Relaxed point defects in ZrTa2C3 (Fddd)

Each is one defect in a periodic cell, named by the atoms that it adds and removes. Nearby atoms may have rearranged, and its site needn't be the most stable one. Unless it was free, the lattice is the bulk crystal's, which may come from another functional.

One interstitial H atom (C36HTa24Zr12), relaxed in r2SCAN with the lattice free:
73
Lattice="9.0792 -0.0082 -0.0005 4.539 -0.0042 9.6347 -4.5309 -9.632 0.0003" pbc="T T T"
Zr 5.714 -2.457 0.737
C -1.092 -8.869 0.831
Zr -3.411 -8.816 0.791
Ta 1.15 -8.825 0.759
C 3.366 -8.81 0.825
C 3.45 -5.661 0.827
C -1.167 -5.593 0.826
Zr 1.143 -5.626 0.803
Ta 5.68 -5.636 0.794
C 7.99 -2.458 0.818
Ta 1.128 -2.426 0.778
C 3.375 -2.378 0.831
C 1.141 -7.299 2.404
Ta -1.107 -7.247 2.393
Ta 3.386 -7.243 2.415
C 5.677 -7.163 2.404
C 5.685 -4.081 2.404
C 1.142 -3.956 2.404
Ta 3.43 -4.023 2.393
Ta 7.933 -4.043 2.415
H 5.042 -1.586 2.401
C 1.122 -0.859 2.405
Ta 3.228 -0.796 2.416
Ta 8.035 -0.842 2.392
C 5.736 -0.694 2.403
C 3.366 -8.876 3.982
C -1.093 -8.804 3.98
Ta 1.15 -8.825 4.047
Zr 5.667 -8.825 4.018
C 7.913 -5.667 3.982
Zr 1.143 -5.627 4.005
C 3.451 -5.595 3.981
Ta 5.682 -5.634 4.013
Ta 1.13 -2.425 4.031
C 3.374 -2.445 3.98
C 7.989 -2.394 3.988
Zr 5.709 -2.453 4.069
C 1.102 -7.262 5.647
Zr 3.416 -7.227 5.617
C 5.72 -7.201 5.647
Ta 7.946 -7.235 5.605
C 1.183 -3.988 5.642
Ta 3.399 -4.018 5.607
Zr 7.966 -4.031 5.623
Zr 3.41 -0.808 5.611
Ta 7.941 -0.809 5.611
C 10.178 -0.844 5.648
C 5.647 -4.058 5.653
C 5.717 -0.779 5.652
C 3.414 -8.901 7.224
Ta 1.144 -8.836 7.23
Ta 5.681 -8.841 7.212
C 7.953 -8.776 7.218
C 7.951 -5.696 7.224
Ta 1.145 -5.622 7.21
C 3.413 -5.563 7.219
Ta 5.68 -5.627 7.233
C 3.412 -2.481 7.218
Ta 5.687 -2.408 7.217
C 7.95 -2.357 7.225
Ta 10.213 -2.411 7.225
C 5.718 -7.265 8.796
C 1.102 -7.196 8.796
Zr 3.406 -7.229 8.825
Ta 7.956 -7.231 8.836
C 10.263 -4.063 8.788
Ta 3.429 -4.02 8.831
C 5.645 -3.993 8.8
Zr 7.942 -4.026 8.826
C 5.715 -0.841 8.795
C 10.181 -0.784 8.791
Zr 12.485 -0.814 8.817
Ta 7.952 -0.812 8.851
